Relaxed surfaces of CoNiSn3 (P3m1)

Miller indices refer to the conventional cell with roughly a = 4.4 Å, c = 5.3 Å. A slab's termination, or an adsorbate's site, needn't be the most stable one. Unless it was free, the lattice is the bulk crystal's, which may come from another functional.

A (0001) slab with NH3 added as an adsorbate (Co6H3NNi6Sn18), relaxed in r2SCAN with the first 18 atoms held:
34
Lattice="0 7.6431 0 -6.6191 3.8215 0 0 0 23.2609" pbc="T T F"
Sn -4.413 2.548 5.693
Sn 0 2.548 5.693
Sn -2.206 6.369 5.693
Ni -2.206 1.274 7.046
Ni -4.413 5.095 7.046
Ni 0 5.095 7.046
Sn 0 0 7.564
Sn -2.206 3.822 7.564
Sn -4.413 7.643 7.564
Co -4.413 2.548 8.584
Co 0 2.548 8.584
Co -2.206 6.369 8.584
Sn -2.206 1.274 9.541
Sn -4.413 5.095 9.541
Sn 0 5.095 9.541
Sn -4.413 2.548 11.22
Sn 0 2.548 11.22
Sn -2.206 6.369 11.22
Ni -4.408 5.098 12.245
Ni -2.209 1.283 12.26
Ni -6.612 8.91 12.26
Sn -6.607 3.829 13.347
Sn -2.224 3.838 13.399
Sn -4.407 7.62 13.399
Co -2.172 6.389 13.647
Co -0.012 2.55 13.661
Co -4.417 10.179 13.661
Sn -2.192 1.274 15.112
Sn -6.612 8.93 15.112
Sn -4.498 5.046 15.186
H -0.445 7.386 17.501
N -6.208 4.059 17.728
H -5.647 3.438 18.299
H -6.465 4.855 18.299

A (0001) slab with NH3 added as an adsorbate (Co6H3NNi6Sn18), relaxed in r2SCAN with the first 18 atoms held:
34
Lattice="0 7.6431 0 -6.6191 3.8215 0 0 0 23.2609" pbc="T T F"
Sn -2.206 1.274 5.665
Sn -4.413 5.095 5.665
Sn 0 5.095 5.665
Co -4.413 2.548 7.111
Co 0 2.548 7.111
Co -2.206 6.369 7.111
Sn 0 0 7.402
Sn -2.206 3.822 7.402
Sn -4.413 7.643 7.402
Ni -2.206 1.274 8.606
Ni -4.413 5.095 8.606
Ni 0 5.095 8.606
Sn -4.413 2.548 9.541
Sn 0 2.548 9.541
Sn -2.206 6.369 9.541
Sn -2.206 1.274 11.22
Sn -4.413 5.095 11.22
Sn 0 5.095 11.22
Co -4.408 2.549 12.224
Co 0 2.55 12.204
Co -2.211 6.371 12.224
Sn 0 0.008 13.188
Sn -2.192 3.818 13.211
Sn -4.427 7.639 13.21
Ni -4.409 5.091 13.725
Ni 0 5.121 13.715
Ni -2.21 8.912 13.725
Sn 0 2.476 15.126
Sn -4.411 2.554 15.067
Sn -2.21 6.376 15.067
H -0.047 6.985 17.518
N -6.588 4.151 17.734
H -5.721 4.276 18.243
H -0.728 0.556 18.365

A (0001) slab with NH3 added as an adsorbate (Co6H3NNi6Sn18), relaxed in r2SCAN with the first 18 atoms held:
34
Lattice="0 7.6431 0 -6.6191 3.8215 0 0 0 23.2609" pbc="T T F"
Sn -4.413 2.548 5.693
Sn 0 2.548 5.693
Sn -2.206 6.369 5.693
Ni -2.206 1.274 7.046
Ni -4.413 5.095 7.046
Ni 0 5.095 7.046
Sn 0 0 7.564
Sn -2.206 3.822 7.564
Sn -4.413 7.643 7.564
Co -4.413 2.548 8.584
Co 0 2.548 8.584
Co -2.206 6.369 8.584
Sn -2.206 1.274 9.541
Sn -4.413 5.095 9.541
Sn 0 5.095 9.541
Sn -4.413 2.548 11.22
Sn 0 2.548 11.22
Sn -2.206 6.369 11.22
Ni -2.204 1.275 12.24
Ni -4.415 5.097 12.24
Ni 0 5.092 12.24
Sn 0 0.18 13.342
Sn -2.05 3.732 13.342
Sn -4.569 7.553 13.342
Co -4.413 2.548 13.644
Co -2.206 6.369 13.644
Co 0 2.548 14.75
Sn -4.211 4.979 15.029
Sn 0 5.328 15.029
Sn -2.408 8.8 15.029
N 0 2.548 16.725
H 0 1.6 17.087
H -0.821 3.022 17.087
H -5.798 6.843 17.087
